Relaxed structures: Immm V3B4(001) on Pnnm FeSe2(101)

4 cells of V3B4(001) on 1 of FeSe2(101), with [100] along [010]; the film is strained by −1.4% and −3.2% in the plane and +0.9% along its normal. The learned potential PET-MAD placed the film on the substrate, for up to three pairs of terminations. DFT then relaxed up to 6 Å on each side of the interface, with the rest of the substrate held and the rest of the film rigid, and the same atoms of each slab alone.

The interface (32 B, 16 Fe, 32 Se and 24 V atoms), relaxed in r2SCAN+rVV10:
104
Lattice="5.745 0 0 0 5.9593 0 0 0 48" pbc="T T F"
Se 2.106 2.134 6.786
Se 0.755 5.115 6.784
Fe 2.791 0.012 7.51
Fe 0.078 2.991 7.509
Se 4.98 0.79 7.885
Se 3.631 3.77 7.883
Se 2.111 0.094 9.634
Se 0.758 3.074 9.633
Fe 0.002 0.926 10.195
Fe 2.87 3.907 10.195
Se 3.629 1.742 10.808
Se 4.986 4.72 10.809
Se 0.75 0.949 12.443
Se 2.122 3.929 12.443
Fe 2.873 1.764 13.053
Fe 0 4.744 13.053
Se 4.995 2.579 13.663
Se 3.623 5.559 13.663
Se 2.122 1.788 15.302
Se 0.75 4.768 15.302
Fe 0 2.603 15.912
Fe 2.873 5.583 15.912
Se 4.995 0.439 16.523
Se 3.623 3.418 16.523
Se 0.75 2.627 18.161
Se 2.122 5.607 18.161
Fe 0 0.463 18.771
Fe 2.873 3.442 18.771
Se 3.623 1.278 19.382
Se 4.995 4.257 19.382
Se 0.75 0.487 21.02
Se 2.122 3.466 21.02
Fe 2.873 1.302 21.63
Fe 0 4.281 21.63
Se 4.995 2.117 22.241
Se 3.623 5.096 22.241
Se 2.11 1.35 23.876
Se 0.739 4.336 23.876
Fe 5.736 2.184 24.477
Fe 2.859 5.149 24.488
Se 4.957 0.041 25.07
Se 3.595 2.98 25.081
Se 0.747 2.19 26.751
Se 1.983 5.179 26.795
Fe 5.7 0.087 27.258
Fe 2.736 3.124 27.476
Se 4.847 4.02 27.778
Se 3.633 1.03 28.093
V 2.01 2.658 29.693
V 2.02 5.689 29.654
V 4.836 2.679 29.792
V 4.862 5.671 29.776
B 0.555 1.196 30.43
B 0.571 4.157 30.444
B 3.424 4.178 30.481
B 3.424 1.196 30.569
B 1.988 4.18 31.341
B 1.97 1.189 31.371
B 4.878 1.188 31.399
B 4.869 4.165 31.369
V 0.556 5.661 32.24
V 0.555 2.678 32.256
V 3.421 2.687 32.258
V 3.422 5.657 32.263
B 1.982 1.19 33.117
B 4.863 1.191 33.124
B 1.987 4.175 33.108
B 4.863 4.173 33.113
B 0.552 1.193 34.068
B 3.421 1.194 34.065
B 0.552 4.175 34.059
B 3.423 4.174 34.062
V 1.987 2.683 34.741
V 4.859 2.683 34.741
V 1.987 5.663 34.741
V 4.859 5.663 34.741
V 0.551 1.193 36.386
V 3.423 1.193 36.386
V 0.551 4.173 36.386
V 3.423 4.173 36.386
B 1.987 2.683 37.068
B 4.86 2.683 37.068
B 1.987 5.663 37.068
B 4.86 5.663 37.068
B 0.55 2.682 38.01
B 3.423 2.682 38.01
B 0.55 5.662 38.01
B 3.423 5.662 38.01
V 1.987 1.193 38.842
V 4.859 1.193 38.842
V 1.987 4.173 38.842
V 4.859 4.173 38.842
B 0.551 2.682 39.745
B 3.423 2.682 39.745
B 0.551 5.661 39.745
B 3.423 5.661 39.745
B 1.989 2.678 40.724
B 4.861 2.678 40.724
B 1.989 5.657 40.724
B 4.861 5.657 40.724
V 0.551 1.191 41.259
V 3.424 1.191 41.259
V 0.551 4.171 41.259
V 3.424 4.171 41.259

The slab of Pnnm FeSe2(101) alone (16 Fe and 32 Se atoms), relaxed in r2SCAN+rVV10:
48
Lattice="5.745 0 0 0 5.9593 0 0 0 34.56" pbc="T T F"
Se 2.106 2.134 6.723
Se 0.755 5.115 6.721
Fe 2.791 0.012 7.447
Fe 0.078 2.991 7.445
Se 4.98 0.79 7.821
Se 3.631 3.77 7.819
Se 2.111 0.094 9.571
Se 0.758 3.074 9.57
Fe 0.002 0.926 10.132
Fe 2.87 3.907 10.131
Se 3.629 1.742 10.745
Se 4.986 4.72 10.746
Se 0.75 0.949 12.379
Se 2.122 3.929 12.379
Fe 2.873 1.764 12.99
Fe 0 4.744 12.99
Se 4.995 2.579 13.6
Se 3.623 5.559 13.6
Se 2.122 1.788 15.239
Se 0.75 4.768 15.239
Fe 0 2.603 15.849
Fe 2.873 5.583 15.849
Se 4.995 0.439 16.459
Se 3.623 3.418 16.459
Se 0.75 2.627 18.098
Se 2.122 5.607 18.098
Fe 0 0.463 18.708
Fe 2.873 3.442 18.708
Se 3.623 1.278 19.318
Se 4.995 4.257 19.318
Se 0.75 0.487 20.957
Se 2.122 3.466 20.957
Fe 2.873 1.302 21.567
Fe 0 4.281 21.567
Se 4.995 2.117 22.177
Se 3.623 5.096 22.177
Se 2.114 1.329 23.815
Se 0.758 4.309 23.815
Fe 5.74 2.139 24.419
Fe 2.877 5.118 24.419
Se 4.981 0.012 24.996
Se 3.637 2.991 24.996
Se 0.766 2.257 26.739
Se 2.106 5.236 26.739
Fe 5.669 0.059 27.119
Fe 2.948 3.039 27.119
Se 3.645 0.957 27.826
Se 4.972 3.937 27.826

The strained slab of Immm V3B4(001) alone (32 B and 24 V atoms), relaxed in r2SCAN+rVV10:
56
Lattice="5.745 0 0 0 5.9593 0 0 0 25.6" pbc="T T F"
V 1.922 2.77 7.067
V 4.795 2.77 7.067
V 1.922 5.75 7.067
V 4.795 5.75 7.067
B 0.486 1.28 7.649
B 3.359 1.28 7.649
B 0.486 4.259 7.649
B 3.359 4.259 7.649
B 1.922 1.28 8.598
B 4.795 1.28 8.598
B 1.922 4.26 8.598
B 4.795 4.26 8.598
V 0.486 2.77 9.496
V 3.358 2.77 9.496
V 0.486 5.75 9.496
V 3.358 5.75 9.496
B 1.922 1.28 10.347
B 4.795 1.28 10.347
B 1.922 4.26 10.347
B 4.795 4.26 10.347
B 0.486 1.28 11.292
B 3.358 1.28 11.292
B 0.486 4.26 11.292
B 3.358 4.26 11.292
V 1.922 2.77 11.975
V 4.795 2.77 11.975
V 1.922 5.75 11.975
V 4.795 5.75 11.975
V 0.486 1.28 13.62
V 3.358 1.28 13.62
V 0.486 4.26 13.62
V 3.358 4.26 13.62
B 1.922 2.77 14.302
B 4.795 2.77 14.302
B 1.922 5.75 14.302
B 4.795 5.75 14.302
B 0.485 2.769 15.244
B 3.358 2.769 15.244
B 0.485 5.748 15.244
B 3.358 5.748 15.244
V 1.922 1.28 16.076
V 4.795 1.28 16.076
V 1.922 4.26 16.076
V 4.795 4.26 16.076
B 0.486 2.768 16.979
B 3.358 2.768 16.979
B 0.486 5.748 16.979
B 3.358 5.748 16.979
B 1.924 2.764 17.957
B 4.796 2.764 17.957
B 1.924 5.744 17.957
B 4.796 5.744 17.957
V 0.486 1.278 18.493
V 3.359 1.278 18.493
V 0.486 4.258 18.493
V 3.359 4.258 18.493
